Relaxed structures from a DFT study of the aqueous cleavage of the Si-N bond of Si(NH2)3-N(SiH3)2 (a cluster model of silicon nitride) by F⁻ with NH4⁺; 3 further explicit waters, its parts already together

They can include metastable forms and fragments. Learned potentials proposed many of the starting structures.

The reactants' complex (1 F, 22 H, 5 N, 3 O and 3 Si atoms, singlet), relaxed in B3LYP-D4 in a continuum of water:
34
pbc="F F F"
N -0.811 -1.307 0.555
Si -0.749 -0.031 -0.617
N -1.696 1.238 0.077
N 0.894 0.414 -0.833
N -1.348 -0.489 -2.189
Si -0.602 -1.785 -3.082
Si -2.71 0.343 -2.886
F 3.039 -0.4 2.416
N 0.47 -0.483 3.031
O 2.725 -1.668 0.102
O -0.159 2.287 2.327
O 2.451 1.914 1.437
H -1.748 -1.595 0.844
H -0.282 -2.148 0.317
H -1.789 2.111 -0.442
H -2.596 1.001 0.495
H 1.16 0.775 -1.749
H 1.36 0.965 -0.107
H -1.625 -2.737 -3.586
H 0.33 -2.506 -2.182
H 0.163 -1.282 -4.253
H -3.951 0.149 -2.096
H -2.919 -0.217 -4.246
H -2.464 1.802 -3.007
H 1.518 -0.509 2.87
H 0.211 -1.007 3.871
H 0.172 0.505 3.111
H -0.013 -0.875 2.183
H 2.094 -1.057 -0.34
H 2.883 -1.234 0.978
H 0.769 2.267 1.999
H -0.698 1.953 1.57
H 2.763 1.05 1.838
H 3.158 2.556 1.597

The products' complex (1 F, 22 H, 5 N, 3 O and 3 Si atoms, singlet), relaxed in B3LYP-D4 in a continuum of water:
34
pbc="F F F"
N 0.293 2.147 -1.049
Si -0.954 1.664 0.031
N -2.192 1.534 -1.538
N 0.202 2.07 1.546
N 0.554 -1.672 -0.704
Si 1.203 -1.158 -2.211
Si 0.875 -3.088 0.216
F -1.977 2.857 0.574
N 2.593 0.39 1.333
O -0.657 -0.922 2.804
O -1.292 0.177 0.519
O -3.032 -1.525 -0.439
H 1.258 2.261 -0.756
H 0.223 2.071 -2.059
H -1.904 0.801 -2.192
H -3.135 1.286 -1.228
H 0.5 3.049 1.586
H -0.276 1.874 2.429
H 0.155 -0.504 -3.036
H 1.72 -2.349 -2.934
H 2.333 -0.195 -2.089
H -0.381 -3.714 0.705
H 1.723 -2.828 1.415
H 1.601 -4.056 -0.645
H 2.403 -0.573 1.62
H -0.08 -0.987 -0.247
H 1.069 1.478 1.53
H 3.421 0.692 1.85
H -2.385 -0.842 -0.072
H -0.874 -0.477 1.924
H 2.859 0.35 0.347
H -2.277 2.402 -2.076
H -3.878 -1.32 -0.017
H 0.309 -0.892 2.863

An intermediate (1 F, 22 H, 5 N, 3 O and 3 Si atoms, singlet), relaxed in B3LYP-D4 in a continuum of water:
34
pbc="F F F"
N -0.064 0.454 -2.559
Si -0.068 0.379 -0.56
N -1.69 0.934 -0.605
N -0.217 0.206 1.393
N 1.217 1.582 -0.456
Si 0.752 3.241 -0.26
Si 2.865 1.064 -0.614
F 0.844 -2.81 1.179
N -2.971 -2.149 -0.497
O -1.667 -2.411 1.956
O 0.485 -1.164 -0.73
O 2.077 -1.238 2.812
H -0.749 -0.188 -2.97
H -0.266 1.385 -2.936
H -2.156 1.26 -1.446
H -2.241 1.131 0.225
H -0.516 1.079 1.837
H 0.674 -0.055 1.841
H 1.969 4.073 -0.098
H -0.011 3.748 -1.431
H -0.108 3.419 0.94
H 3.103 0.411 -1.929
H 3.244 0.089 0.438
H 3.756 2.244 -0.51
H -2.579 -2.747 -1.229
H 0.846 0.178 -2.936
H -0.889 -0.525 1.675
H -2.752 -1.181 -0.752
H -0.743 -2.653 1.698
H -2.166 -2.369 1.092
H -3.987 -2.256 -0.543
H 1.753 -1.433 3.703
H 1.634 -1.914 2.223
H 0.624 -1.783 0.049

An intermediate (1 F, 22 H, 5 N, 3 O and 3 Si atoms, singlet), relaxed in B3LYP-D4 in a continuum of water:
34
pbc="F F F"
N -1.921 -0.411 -0.289
Si -0.295 -0.679 0.331
N 0.071 -1.768 1.615
N -0.901 0.667 1.884
N 0.252 -1.775 -1.024
Si -0.24 -3.424 -1.063
Si 1.213 -1.068 -2.269
F -0.05 2.964 0.175
N -1.749 2.108 -1.639
O 2.994 0.723 1.537
O 0.808 0.524 -0.085
O 1.747 3.251 2.114
H -2.245 -1.097 -0.969
H -2.677 -0.221 0.368
H 1.062 3.199 1.402
H -0.07 -1.573 2.601
H -0.148 0.79 2.564
H -1.087 1.599 1.499
H -0.134 -3.981 -2.437
H -1.652 -3.577 -0.618
H 0.577 -4.306 -0.18
H 1.362 -2.075 -3.36
H 2.599 -0.71 -1.867
H 0.594 0.131 -2.897
H -2.639 2.61 -1.716
H -1.091 2.607 -0.974
H -1.729 0.374 2.409
H -1.902 1.138 -1.235
H 2.231 0.553 0.929
H 2.891 0.072 2.247
H 0.527 1.474 0.02
H 0.686 -2.565 1.477
H 2.241 2.411 2.018
H -1.323 2.035 -2.568

An intermediate (1 F, 22 H, 5 N, 3 O and 3 Si atoms, singlet), relaxed in B3LYP-D4 in a continuum of water:
34
pbc="F F F"
N 0.727 -0.6 -1.742
Si -0.02 -0.665 -0.067
N 1.787 -0.891 0.78
N -1.854 -0.574 -0.798
N -0.759 -0.848 1.623
Si -0.977 0.597 2.532
Si -1.175 -2.407 2.214
F -0.105 -2.393 -0.241
N 2.477 2.317 0.038
O -0.92 0.288 -3.656
O 0.011 1.057 0.099
O -1.145 2.513 -1.913
H 1.155 -1.483 -2.025
H -0.245 -0.093 -2.979
H 2.57 -0.677 0.157
H 1.911 -1.86 1.085
H -2.374 0.205 -0.386
H -1.898 -0.454 -1.813
H -1.532 0.218 3.867
H 0.276 1.34 2.838
H -1.964 1.56 1.97
H -1.759 -2.284 3.58
H -0.018 -3.337 2.352
H -2.205 -3.108 1.396
H 2.968 2.281 0.935
H 1.457 0.11 -1.815
H -2.377 -1.425 -0.576
H 2.377 3.307 -0.198
H 0.91 1.492 0.082
H -0.745 2.018 -1.153
H 3.111 1.916 -0.657
H 1.897 -0.307 1.613
H -1.112 1.855 -2.64
H -0.451 0.33 -4.502

An intermediate (1 F, 22 H, 5 N, 3 O and 3 Si atoms, singlet), relaxed in B3LYP-D4 in a continuum of water:
34
pbc="F F F"
N -2.751 -0.091 -0.951
Si -0.909 -0.493 -0.376
N 0.892 -1.033 0.089
N -0.505 -0.929 -2.259
N -1.374 -0.205 1.361
Si -2.006 -1.499 2.307
Si -1.095 1.373 2.001
F -1.384 -2.145 -0.264
N 3.302 1.834 0.895
O 2.246 -0.9 -2.3
O -0.475 1.132 -0.661
O 2.066 1.628 -1.614
H -3.419 -0.753 -0.545
H -3.019 0.839 -0.618
H 1.296 -0.379 0.764
H 1.55 -1.074 -0.735
H -0.822 -0.191 -2.894
H 0.527 -1.031 -2.428
H -2.307 -1.006 3.679
H -3.281 -2.052 1.772
H -1.062 -2.639 2.469
H -1.485 1.362 3.441
H -1.91 2.447 1.373
H 0.33 1.798 1.977
H 2.562 1.961 1.59
H -2.92 -0.094 -1.962
H -0.948 -1.799 -2.566
H 3.965 2.601 1.027
H 0.43 1.321 -1.01
H 2.247 0.684 -1.921
H 3.795 0.974 1.148
H 0.897 -1.952 0.537
H 2.544 1.713 -0.744
H 3.024 -1.403 -2.578

An intermediate (1 F, 22 H, 5 N, 3 O and 3 Si atoms, singlet), relaxed in B3LYP-D4 in a continuum of water:
34
pbc="F F F"
N -0.382 -1.618 -1.022
Si -0.22 0.134 -0.508
N -1.31 -0.107 0.858
N 1.532 0.004 -0.353
N -0.85 0.927 -1.978
Si -1.878 0.06 -3.062
Si -0.456 2.591 -2.268
F 0.015 1.848 0.173
N 0.238 -1.545 2.771
O 0.795 -3.381 0.696
O 2.477 0.145 2.299
O 0.91 2.469 2.6
H -1.33 -1.991 -1.081
H 0.08 -1.852 -1.902
H -2.039 -0.81 0.734
H -1.726 0.733 1.255
H 2.054 0.851 -0.57
H 1.966 -0.783 -0.833
H -2.942 -0.688 -2.344
H -2.558 1.026 -3.964
H -1.162 -0.915 -3.93
H -1.25 3.58 -1.492
H -0.756 2.875 -3.702
H 0.987 2.889 -2.093
H 1.119 -1 2.871
H -0.165 -1.774 3.682
H 0.442 -2.404 2.218
H -0.422 -0.959 2.18
H 0.35 -2.736 0.046
H 0.32 -4.219 0.589
H 2.18 0.028 1.352
H 2.062 1.001 2.545
H 1.352 3.329 2.543
H 0.567 2.294 1.691

An intermediate (1 F, 22 H, 5 N, 3 O and 3 Si atoms, singlet), relaxed in B3LYP-D4 in a continuum of water:
34
pbc="F F F"
N -0.201 -1.409 1.786
Si 0.047 0.12 1.028
N -1.077 1.453 1.176
N 1.402 0.383 -0.056
N -1.062 -0.61 -0.608
Si -2.669 -1.267 -0.163
Si -0.181 -1.706 -1.72
F 0.949 0.698 2.388
N -1.539 1.638 -2.274
O 3.263 -1.694 0.246
O 3.329 -0.709 2.899
O 0.071 3.721 -0.047
H -0.349 -2.276 1.281
H 0.278 -1.591 2.664
H -2.004 1.409 0.762
H -1.166 1.824 2.121
H 1.208 0.66 -1.017
H 2.078 1.05 0.317
H -3.228 -0.54 0.991
H -3.561 -1.106 -1.335
H -2.505 -2.706 0.138
H -1.185 -2.414 -2.553
H 0.58 -2.695 -0.934
H 0.695 -0.899 -2.591
H -2.191 2.305 -1.855
H -0.672 2.15 -2.45
H -1.923 1.382 -3.186
H -1.248 0.266 -1.199
H 2.584 -0.995 0.034
H 4.044 -1.451 -0.273
H 3.408 -1.109 2.005
H 2.515 -0.175 2.831
H -0.322 2.899 0.356
H 0.633 3.392 -0.764
